Relaxed structures from a DFT study of Mo on Re's site at the I2 stacking fault on (0001) in Re (P63/mmc)

They can include metastable forms and reference structures, such as a clean host or a free molecule. Learned potentials proposed many of the starting structures, and made any amorphous part.

A guest at one site (MoRe143), relaxed in r2SCAN:
144
Lattice="8.2762 -4.7783 0 0 9.5565 0 -1.3794 -0.7964 26.7764" pbc="T T T"
Re 6.894 -3.984 2.225
Re 2.756 -1.594 2.226
Re 5.515 -1.595 2.225
Re 1.376 0.795 2.228
Re 4.135 0.794 2.225
Re 6.894 0.795 2.225
Re -0.003 3.184 2.226
Re 2.755 3.184 2.225
Re 5.514 3.184 2.226
Re 1.376 5.573 2.225
Re 4.135 5.573 2.225
Re -0.003 7.962 2.225
Re 4.14 -2.388 4.452
Re 6.898 -2.388 4.451
Re 0.001 0.001 4.454
Re 2.76 0.001 4.453
Re 5.519 0.001 4.452
Re 1.381 2.39 4.453
Re 4.139 2.39 4.451
Re 6.898 2.39 4.452
Re 0.002 4.779 4.452
Re 2.76 4.779 4.452
Re 5.519 4.779 4.452
Re 1.381 7.168 4.451
Re 6.894 -3.984 6.691
Re 2.757 -1.595 6.691
Re 5.516 -1.595 6.685
Re 1.377 0.795 6.688
Re 4.136 0.794 6.691
Re 6.894 0.795 6.681
Re -0.003 3.185 6.691
Re 2.756 3.185 6.691
Re 5.514 3.183 6.685
Re 1.377 5.575 6.685
Re 4.135 5.573 6.681
Re -0.003 7.962 6.691
Re 4.148 -2.389 8.905
Re 6.909 -2.394 8.911
Re -0.003 -0.002 8.894
Re 2.765 -0.002 8.894
Re 5.525 -0.005 8.904
Re 1.381 2.396 8.894
Re 4.13 2.385 8.911
Re 6.89 2.389 8.905
Re 0.005 4.787 8.905
Re 2.758 4.788 8.904
Re 5.514 4.773 8.905
Re 1.381 7.18 8.911
Re 6.873 -3.977 11.155
Re 2.766 -1.616 11.155
Re 5.514 -1.592 11.158
Mo 1.379 0.796 11.179
Re 4.161 0.801 11.155
Re 6.896 0.796 11.158
Re -0.016 3.203 11.155
Re 2.774 3.203 11.155
Re 5.52 3.187 11.158
Re 1.379 5.571 11.158
Re 4.137 5.575 11.158
Re -0.008 7.941 11.155
Re 5.509 -3.178 13.382
Re 1.38 -0.815 13.402
Re 4.123 -0.787 13.369
Re 6.886 -0.793 13.382
Re -0.015 1.603 13.402
Re 2.775 1.602 13.402
Re 5.526 1.601 13.382
Re 1.38 3.964 13.369
Re 4.149 3.986 13.382
Re 6.914 3.992 13.368
Re 0.002 6.36 13.382
Re 2.757 6.36 13.382
Re 4.137 -2.389 15.627
Re 6.896 -2.391 15.626
Re -0.002 -0.001 15.632
Re 2.756 -0.001 15.632
Re 5.514 -0.003 15.627
Re 1.377 2.387 15.632
Re 4.135 2.387 15.626
Re 6.893 2.39 15.627
Re 0 4.777 15.627
Re 2.755 4.777 15.627
Re 5.516 4.775 15.627
Re 1.377 7.167 15.626
Re 5.52 -3.185 17.847
Re 1.382 -0.795 17.85
Re 6.9 -0.794 17.847
Re 0.002 1.594 17.85
Re 5.521 1.593 17.847
Re 4.14 3.984 17.847
Re 0.002 6.372 17.847
Re 2.762 6.372 17.847
Re 4.142 -0.796 17.852
Re 2.762 1.595 17.851
Re 1.382 3.985 17.852
Re 6.898 3.982 17.852
Re 4.136 -2.39 20.08
Re 6.894 -2.389 20.081
Re -0.001 0 20.081
Re 2.757 -0.001 20.08
Re 5.516 0 20.08
Re 1.378 2.388 20.08
Re 4.138 2.389 20.081
Re 6.896 2.388 20.08
Re -0.002 4.777 20.08
Re 2.758 4.777 20.08
Re 5.516 4.778 20.08
Re 1.378 7.165 20.081
Re 5.52 -3.184 22.309
Re 1.383 -0.795 22.31
Re 4.141 -0.795 22.309
Re 6.9 -0.795 22.309
Re 0.003 1.595 22.31
Re 2.762 1.595 22.31
Re 5.521 1.594 22.31
Re 1.382 3.984 22.309
Re 4.141 3.984 22.31
Re 6.9 3.984 22.309
Re 0.003 6.373 22.309
Re 2.762 6.373 22.309
Re 4.135 -2.391 24.541
Re 6.894 -2.391 24.541
Re -0.003 -0.001 24.541
Re 2.756 -0.002 24.541
Re 5.515 -0.002 24.541
Re 1.377 2.387 24.541
Re 4.135 2.388 24.541
Re 6.894 2.388 24.542
Re -0.003 4.776 24.541
Re 2.756 4.777 24.541
Re 5.515 4.777 24.542
Re 1.376 7.166 24.541
Re 2.762 -3.184 26.769
Re 5.52 -3.184 26.77
Re -1.376 -0.795 26.767
Re 1.382 -0.795 26.767
Re 4.141 -0.794 26.769
Re 0.003 1.594 26.767
Re 2.762 1.594 26.77
Re 5.521 1.594 26.769
Re -1.376 3.983 26.769
Re 1.383 3.983 26.769
Re 4.141 3.984 26.769
Re 0.003 6.373 26.77

A guest at one site (MoRe143), relaxed in r2SCAN:
144
Lattice="8.2762 -4.7783 0 0 9.5565 0 -1.3794 -0.7964 26.7764" pbc="T T T"
Re 6.893 -3.984 2.223
Re 2.756 -1.595 2.219
Re 5.514 -1.595 2.223
Re 1.377 0.795 2.223
Re 4.135 0.795 2.223
Re 6.894 0.794 2.223
Re -0.003 3.184 2.219
Re 2.756 3.184 2.223
Re 5.514 3.184 2.219
Re 1.376 5.573 2.223
Re 4.135 5.573 2.223
Re -0.003 7.961 2.223
Re 4.139 -2.387 4.452
Re 6.898 -2.387 4.456
Re 0.002 0.001 4.451
Re 2.761 0.001 4.456
Re 5.519 0.001 4.451
Re 1.381 2.391 4.456
Re 4.14 2.39 4.453
Re 6.898 2.389 4.456
Re 0.002 4.778 4.452
Re 2.76 4.779 4.451
Re 5.518 4.779 4.456
Re 1.381 7.167 4.456
Re 6.889 -3.98 6.663
Re 2.748 -1.589 6.696
Re 5.508 -1.593 6.685
Re 1.383 0.798 6.663
Re 4.14 0.801 6.684
Re 6.897 0.789 6.684
Re -0.002 3.174 6.696
Re 2.763 3.185 6.684
Re 5.524 3.189 6.695
Re 1.374 5.567 6.685
Re 4.132 5.578 6.684
Re -0.002 7.956 6.663
Re 4.144 -2.39 8.909
Re 6.893 -2.376 8.91
Mo 0.003 0.002 8.928
Re 2.775 0.001 8.91
Re 5.52 0.002 8.908
Re 1.388 2.403 8.91
Re 4.137 2.389 8.909
Re 6.893 2.38 8.909
Re 0.003 4.784 8.909
Re 2.762 4.78 8.908
Re 5.507 4.779 8.909
Re 1.389 7.158 8.91
Re 2.744 -1.585 11.147
Re 0 3.169 11.147
Re 5.532 3.194 11.147
Re 6.883 -3.974 11.186
Re 5.509 -1.591 11.159
Re 1.393 0.804 11.186
Re 4.145 0.803 11.159
Re 6.898 0.787 11.159
Re 2.768 3.188 11.159
Re 1.377 5.566 11.159
Re 4.131 5.58 11.159
Re 0 7.948 11.186
Re 5.517 -3.185 13.379
Re 1.381 -0.797 13.39
Re 4.137 -0.797 13.377
Re 6.899 -0.797 13.377
Re 0 1.594 13.39
Re 2.76 1.594 13.379
Re 5.518 1.595 13.377
Re 1.379 3.981 13.377
Re 4.14 3.981 13.377
Re 6.896 3.982 13.39
Re 0.001 6.37 13.379
Re 2.759 6.373 13.377
Re 4.136 -2.39 15.631
Re 6.894 -2.389 15.63
Re -0.003 -0.002 15.633
Re 2.758 -0.001 15.63
Re 5.515 -0.001 15.628
Re 1.378 2.389 15.63
Re 4.136 2.388 15.631
Re 6.894 2.386 15.63
Re -0.002 4.777 15.631
Re 2.756 4.777 15.628
Re 5.514 4.777 15.63
Re 1.378 7.165 15.63
Re 5.52 -3.185 17.847
Re 1.382 -0.795 17.848
Re 4.141 -0.795 17.846
Re 6.899 -0.794 17.846
Re 0.002 1.595 17.848
Re 2.76 1.594 17.847
Re 5.519 1.594 17.846
Re 1.382 3.984 17.846
Re 4.14 3.983 17.846
Re 6.899 3.983 17.849
Re 0.002 6.373 17.847
Re 2.762 6.372 17.846
Re 4.136 -2.39 20.081
Re 6.895 -2.39 20.081
Re -0.002 -0.001 20.081
Re 2.757 -0.001 20.081
Re 5.516 -0.001 20.081
Re 1.378 2.388 20.081
Re 4.136 2.388 20.08
Re 6.895 2.388 20.081
Re -0.002 4.777 20.081
Re 2.757 4.777 20.081
Re 5.515 4.777 20.081
Re 1.378 7.166 20.081
Re 5.521 -3.184 22.309
Re 1.382 -0.795 22.309
Re 4.141 -0.795 22.308
Re 6.9 -0.795 22.308
Re 0.003 1.594 22.309
Re 2.761 1.594 22.308
Re 5.52 1.594 22.309
Re 1.382 3.984 22.308
Re 4.141 3.983 22.309
Re 6.9 3.983 22.309
Re 0.003 6.373 22.309
Re 2.762 6.373 22.308
Re 4.135 -2.391 24.54
Re 6.894 -2.391 24.541
Re -0.003 -0.002 24.538
Re 2.756 -0.002 24.54
Re 5.514 -0.002 24.54
Re 1.376 2.387 24.54
Re 4.135 2.387 24.541
Re 6.894 2.387 24.538
Re -0.003 4.777 24.54
Re 2.756 4.776 24.54
Re 5.514 4.776 24.538
Re 1.377 7.166 24.541
Re 2.762 -3.184 26.769
Re 5.521 -3.184 26.769
Re -1.376 -0.795 26.773
Re 1.382 -0.795 26.769
Re 4.141 -0.795 26.768
Re 0.003 1.595 26.769
Re 2.761 1.594 26.769
Re 5.52 1.595 26.769
Re -1.377 3.984 26.769
Re 1.382 3.983 26.768
Re 4.141 3.983 26.769
Re 0.003 6.373 26.769

A guest at one site (MoRe143), relaxed in r2SCAN:
144
Lattice="8.2762 -4.7783 0 0 9.5565 0 -1.3794 -0.7964 26.7764" pbc="T T T"
Re 6.893 -3.984 2.225
Re 2.757 -1.595 2.225
Re 5.516 -1.595 2.225
Re 1.377 0.795 2.22
Re 4.136 0.794 2.225
Re 6.894 0.795 2.221
Re -0.003 3.185 2.225
Re 2.756 3.185 2.225
Re 5.513 3.183 2.226
Re 1.376 5.575 2.225
Re 4.135 5.573 2.221
Re -0.004 7.961 2.225
Re -0.004 -0.003 4.432
Re 2.766 -0.002 4.432
Re 1.381 2.397 4.432
Re 4.147 -2.39 4.451
Re 6.908 -2.394 4.464
Re 5.524 -0.004 4.451
Re 4.13 2.385 4.463
Re 6.891 2.388 4.451
Re 0.003 4.786 4.451
Re 2.759 4.786 4.451
Re 5.514 4.774 4.451
Re 1.381 7.179 4.464
Re 6.879 -3.983 6.69
Re 2.764 -1.607 6.69
Re 5.513 -1.593 6.691
Mo 1.376 0.795 6.68
Re 4.15 0.795 6.69
Re 6.894 0.795 6.691
Re -0.01 3.198 6.69
Re 2.764 3.197 6.69
Re 5.517 3.185 6.69
Re 1.377 5.571 6.691
Re 4.136 5.573 6.691
Re -0.01 7.949 6.69
Re 4.146 -2.388 8.912
Re 6.908 -2.393 8.903
Re 0 0 8.931
Re 2.764 0 8.932
Re 5.523 -0.002 8.912
Re 1.382 2.394 8.932
Re 4.131 2.385 8.903
Re 6.894 2.39 8.912
Re 0.005 4.784 8.912
Re 2.759 4.784 8.912
Re 5.517 4.775 8.912
Re 1.382 7.179 8.903
Re 6.895 -3.982 11.16
Re 2.759 -1.594 11.16
Re 5.518 -1.594 11.16
Re 1.379 0.796 11.166
Re 4.139 0.796 11.16
Re 6.897 0.796 11.162
Re -0.001 3.186 11.16
Re 2.759 3.187 11.16
Re 5.516 3.185 11.159
Re 1.379 5.576 11.16
Re 4.138 5.574 11.162
Re -0.001 7.963 11.16
Re 5.517 -3.185 13.381
Re 1.38 -0.797 13.381
Re 4.139 -0.797 13.38
Re 6.896 -0.795 13.381
Re 0 1.593 13.381
Re 2.76 1.593 13.381
Re 5.519 1.593 13.381
Re 1.379 3.983 13.38
Re 4.139 3.983 13.381
Re 6.897 3.982 13.38
Re 0 6.37 13.381
Re 2.759 6.37 13.381
Re 4.135 -2.39 15.629
Re 6.894 -2.39 15.63
Re -0.003 -0.002 15.629
Re 2.756 -0.001 15.629
Re 5.515 -0.001 15.629
Re 1.377 2.388 15.629
Re 4.136 2.388 15.63
Re 6.895 2.388 15.629
Re -0.003 4.776 15.629
Re 2.756 4.777 15.629
Re 5.515 4.777 15.629
Re 1.377 7.165 15.63
Re 5.52 -3.184 17.845
Re 1.382 -0.795 17.846
Re 4.14 -0.795 17.846
Re 6.899 -0.795 17.846
Re 0.002 1.594 17.846
Re 2.761 1.594 17.845
Re 5.52 1.594 17.846
Re 1.381 3.983 17.846
Re 4.14 3.983 17.846
Re 6.899 3.983 17.847
Re 0.002 6.372 17.845
Re 2.761 6.372 17.846
Re 4.136 -2.39 20.081
Re 6.895 -2.39 20.081
Re -0.002 -0.001 20.081
Re 2.757 -0.001 20.081
Re 5.516 -0.001 20.08
Re 1.378 2.388 20.081
Re 4.137 2.388 20.081
Re 6.895 2.388 20.081
Re -0.002 4.777 20.081
Re 2.757 4.778 20.08
Re 5.516 4.777 20.081
Re 1.378 7.167 20.081
Re 5.52 -3.184 22.308
Re 1.382 -0.795 22.305
Re 4.141 -0.795 22.306
Re 6.9 -0.795 22.307
Re 0.003 1.594 22.305
Re 2.762 1.594 22.308
Re 5.521 1.594 22.307
Re 1.382 3.984 22.306
Re 4.141 3.984 22.307
Re 6.9 3.984 22.305
Re 0.003 6.372 22.308
Re 2.761 6.373 22.307
Re 4.135 -2.391 24.54
Re 6.894 -2.391 24.541
Re -0.003 -0.002 24.541
Re 2.756 -0.001 24.54
Re 5.514 -0.002 24.54
Re 1.377 2.387 24.54
Re 4.136 2.388 24.54
Re 6.894 2.387 24.541
Re -0.003 4.776 24.54
Re 2.756 4.777 24.54
Re 5.515 4.777 24.541
Re 1.376 7.166 24.541
Re 2.763 -3.184 26.766
Re 5.521 -3.184 26.764
Re -1.377 -0.795 26.768
Re 1.383 -0.795 26.768
Re 4.141 -0.795 26.766
Re 0.003 1.595 26.768
Re 2.762 1.594 26.764
Re 5.52 1.595 26.766
Re -1.376 3.984 26.766
Re 1.382 3.984 26.766
Re 4.141 3.983 26.766
Re 0.003 6.373 26.764

A guest at one site (MoRe143), relaxed in r2SCAN:
144
Lattice="8.2762 -4.7783 0 0 9.5565 0 -1.3794 -0.7964 26.7764" pbc="T T T"
Re 6.909 -2.393 0.002
Re 4.132 2.386 0.001
Re 1.382 7.18 0.002
Re 6.879 -3.984 2.227
Re 2.763 -1.607 2.227
Re 5.513 -1.593 2.227
Mo 1.375 0.794 2.223
Re 4.149 0.794 2.227
Re 6.894 0.795 2.228
Re -0.01 3.197 2.227
Re 2.762 3.196 2.227
Re 5.516 3.185 2.227
Re 1.377 5.571 2.227
Re 4.135 5.573 2.228
Re -0.011 7.949 2.227
Re 6.907 -2.394 4.448
Re 4.131 2.385 4.448
Re 1.381 7.179 4.448
Re 4.146 -2.39 4.459
Re -0.004 -0.002 4.48
Re 2.765 -0.002 4.481
Re 5.523 -0.004 4.459
Re 1.381 2.396 4.481
Re 6.891 2.388 4.459
Re 0.004 4.785 4.459
Re 2.758 4.786 4.459
Re 5.514 4.774 4.459
Re 6.893 -3.984 6.691
Re 2.757 -1.595 6.691
Re 5.517 -1.595 6.693
Re 1.377 0.795 6.696
Re 4.137 0.794 6.691
Re 6.895 0.795 6.696
Re -0.003 3.185 6.691
Re 2.756 3.185 6.691
Re 5.513 3.183 6.693
Re 1.377 5.575 6.693
Re 4.136 5.573 6.696
Re -0.003 7.962 6.691
Re 4.141 -2.388 8.911
Re 6.9 -2.388 8.914
Re 0.001 0.001 8.911
Re 2.762 0.001 8.911
Re 5.52 0.001 8.911
Re 1.382 2.391 8.911
Re 4.14 2.39 8.914
Re 6.899 2.391 8.911
Re 0.003 4.78 8.911
Re 2.761 4.78 8.911
Re 5.52 4.779 8.911
Re 1.382 7.169 8.914
Re 6.897 -3.982 11.159
Re 2.758 -1.593 11.16
Re 5.517 -1.593 11.159
Re 1.379 0.796 11.158
Re 4.138 0.796 11.159
Re 6.897 0.796 11.16
Re 0 3.185 11.16
Re 2.758 3.185 11.159
Re 5.517 3.185 11.159
Re 1.379 5.574 11.159
Re 4.138 5.575 11.16
Re 0 7.964 11.159
Re 5.518 -3.185 13.378
Re 1.38 -0.796 13.379
Re 4.139 -0.796 13.378
Re 6.897 -0.796 13.379
Re 0 1.593 13.379
Re 2.759 1.593 13.379
Re 5.518 1.593 13.378
Re 1.38 3.982 13.378
Re 4.138 3.982 13.378
Re 6.897 3.982 13.379
Re 0 6.371 13.378
Re 2.759 6.371 13.379
Re 4.136 -2.39 15.628
Re 6.894 -2.391 15.627
Re -0.002 -0.001 15.628
Re 2.756 -0.001 15.628
Re 5.515 -0.001 15.627
Re 1.377 2.388 15.628
Re 4.136 2.388 15.627
Re 6.894 2.388 15.627
Re -0.002 4.777 15.628
Re 2.756 4.777 15.627
Re 5.515 4.777 15.627
Re 1.377 7.166 15.627
Re 5.52 -3.184 17.845
Re 1.382 -0.795 17.842
Re 4.14 -0.795 17.844
Re 6.899 -0.795 17.844
Re 0.003 1.594 17.842
Re 2.761 1.594 17.845
Re 5.52 1.594 17.844
Re 1.382 3.983 17.844
Re 4.14 3.984 17.844
Re 6.899 3.983 17.842
Re 0.002 6.372 17.845
Re 2.761 6.372 17.844
Re 4.136 -2.39 20.079
Re 6.895 -2.39 20.079
Re -0.002 -0.001 20.08
Re 2.757 -0.001 20.079
Re 5.516 -0.001 20.079
Re 1.378 2.388 20.079
Re 4.137 2.389 20.079
Re 6.896 2.388 20.079
Re -0.002 4.777 20.079
Re 2.757 4.777 20.079
Re 5.516 4.778 20.079
Re 1.377 7.166 20.079
Re 5.521 -3.184 22.301
Re 1.383 -0.795 22.306
Re 4.141 -0.796 22.304
Re 6.9 -0.794 22.305
Re 0.003 1.595 22.306
Re 2.762 1.595 22.301
Re 5.52 1.594 22.305
Re 1.382 3.984 22.304
Re 4.141 3.983 22.305
Re 6.899 3.983 22.306
Re 0.003 6.373 22.301
Re 2.762 6.373 22.305
Re 4.136 -2.392 24.54
Re 6.893 -2.39 24.54
Re -0.003 -0.002 24.536
Re 2.757 -0.002 24.54
Re 5.515 -0.002 24.536
Re 1.377 2.389 24.54
Re 4.134 2.387 24.54
Re 6.893 2.386 24.54
Re -0.003 4.778 24.54
Re 2.756 4.777 24.536
Re 5.513 4.777 24.54
Re 1.377 7.165 24.54
Re 1.388 -0.797 26.744
Re 0.004 1.601 26.744
Re 6.894 3.98 26.745
Re 2.768 -3.185 26.766
Re 4.146 -0.8 26.766
Re 5.513 1.592 26.765
Re -1.374 3.99 26.766
Re 1.38 3.991 26.766
Re 4.136 3.979 26.765

A guest at one site (MoRe143), relaxed in r2SCAN:
144
Lattice="8.2762 -4.7783 0 0 9.5565 0 -1.3794 -0.7964 26.7764" pbc="T T T"
Re 2.746 -1.589 2.219
Re 5.508 -1.593 2.231
Re 4.141 0.8 2.232
Re 6.896 0.788 2.231
Re -0.003 3.173 2.219
Re 2.763 3.186 2.232
Re 5.523 3.189 2.22
Re 1.374 5.566 2.231
Re 4.13 5.578 2.231
Re 6.888 -3.981 2.252
Re 1.383 0.798 2.252
Re -0.004 7.956 2.252
Re 4.138 -2.388 4.457
Re 6.898 -2.387 4.457
Re 0.001 0.001 4.461
Re 2.762 0.001 4.456
Re 5.519 0 4.461
Re 1.381 2.391 4.456
Re 4.141 2.391 4.457
Re 6.898 2.389 4.456
Re 0.001 4.778 4.457
Re 2.76 4.779 4.461
Re 5.518 4.779 4.456
Re 1.382 7.168 4.457
Re 6.894 -3.983 6.692
Re 2.756 -1.594 6.698
Re 5.514 -1.594 6.693
Re 1.377 0.795 6.692
Re 4.136 0.796 6.694
Re 6.895 0.794 6.694
Re -0.003 3.184 6.698
Re 2.757 3.184 6.694
Re 5.515 3.184 6.697
Re 1.377 5.573 6.693
Re 4.135 5.574 6.694
Re -0.003 7.962 6.692
Re 4.141 -2.388 8.91
Re 6.899 -2.388 8.909
Re 0.002 0.001 8.908
Re 2.761 0.001 8.909
Re 5.52 0.001 8.91
Re 1.381 2.391 8.909
Re 4.14 2.39 8.91
Re 6.899 2.391 8.909
Re 0.002 4.78 8.91
Re 2.761 4.78 8.91
Re 5.52 4.779 8.909
Re 1.382 7.169 8.909
Re 6.897 -3.982 11.161
Re 2.759 -1.593 11.158
Re 5.518 -1.593 11.159
Re 1.379 0.796 11.161
Re 4.138 0.796 11.159
Re 6.896 0.797 11.16
Re 0 3.186 11.158
Re 2.758 3.186 11.159
Re 5.517 3.185 11.158
Re 1.379 5.575 11.159
Re 4.138 5.574 11.16
Re 0 7.964 11.161
Re 5.518 -3.186 13.378
Re 1.38 -0.796 13.378
Re 4.138 -0.797 13.377
Re 6.897 -0.796 13.377
Re 0 1.593 13.378
Re 2.759 1.593 13.378
Re 5.518 1.593 13.378
Re 1.379 3.982 13.377
Re 4.139 3.982 13.378
Re 6.897 3.982 13.378
Re 0 6.372 13.378
Re 2.759 6.371 13.377
Re 4.136 -2.391 15.626
Re 6.894 -2.391 15.627
Re -0.003 -0.002 15.624
Re 2.756 -0.002 15.626
Re 5.515 -0.001 15.626
Re 1.377 2.388 15.626
Re 4.135 2.387 15.627
Re 6.894 2.388 15.624
Re -0.002 4.777 15.626
Re 2.756 4.777 15.626
Re 5.515 4.777 15.624
Re 1.377 7.166 15.627
Re 5.52 -3.184 17.844
Re 1.382 -0.795 17.844
Re 4.14 -0.795 17.843
Re 6.899 -0.794 17.843
Re 0.002 1.594 17.844
Re 2.761 1.594 17.843
Re 5.519 1.594 17.844
Re 1.382 3.983 17.843
Re 4.14 3.983 17.844
Re 6.899 3.983 17.846
Re 0.003 6.373 17.844
Re 2.762 6.372 17.843
Re 4.136 -2.39 20.077
Re 6.895 -2.391 20.074
Re -0.001 -0.001 20.077
Re 2.758 0 20.077
Re 5.516 -0.002 20.077
Re 1.378 2.388 20.077
Re 4.136 2.388 20.074
Re 6.895 2.388 20.078
Re -0.002 4.777 20.077
Re 2.757 4.778 20.077
Re 5.515 4.777 20.078
Re 1.377 7.167 20.074
Re 5.52 -3.183 22.307
Re 1.383 -0.795 22.307
Re 4.141 -0.795 22.303
Re 6.9 -0.796 22.305
Re 0.003 1.595 22.307
Re 2.763 1.595 22.305
Re 5.52 1.593 22.307
Re 1.382 3.983 22.303
Re 4.14 3.984 22.307
Re 6.9 3.983 22.302
Re 0.004 6.372 22.307
Re 2.761 6.373 22.305
Re 4.129 -2.389 24.538
Re 6.894 -2.402 24.549
Re 0.003 0.002 24.516
Re 2.761 0.004 24.538
Re 5.517 -0.009 24.538
Re 1.384 2.389 24.538
Re 4.144 2.393 24.548
Re 6.893 2.381 24.516
Re -0.005 4.77 24.538
Re 2.751 4.782 24.538
Re 5.509 4.779 24.516
Re 1.367 7.171 24.549
Re 2.764 -3.186 26.77
Re 5.513 -3.172 26.77
Mo -1.374 -0.793 26.772
Re 1.398 -0.794 26.77
Re 4.141 -0.795 26.769
Re 0.011 1.607 26.77
Re 2.76 1.594 26.77
Re 5.514 1.583 26.77
Re -1.377 3.987 26.77
Re 1.382 3.984 26.769
Re 4.128 3.984 26.77
Re 0.01 6.36 26.77
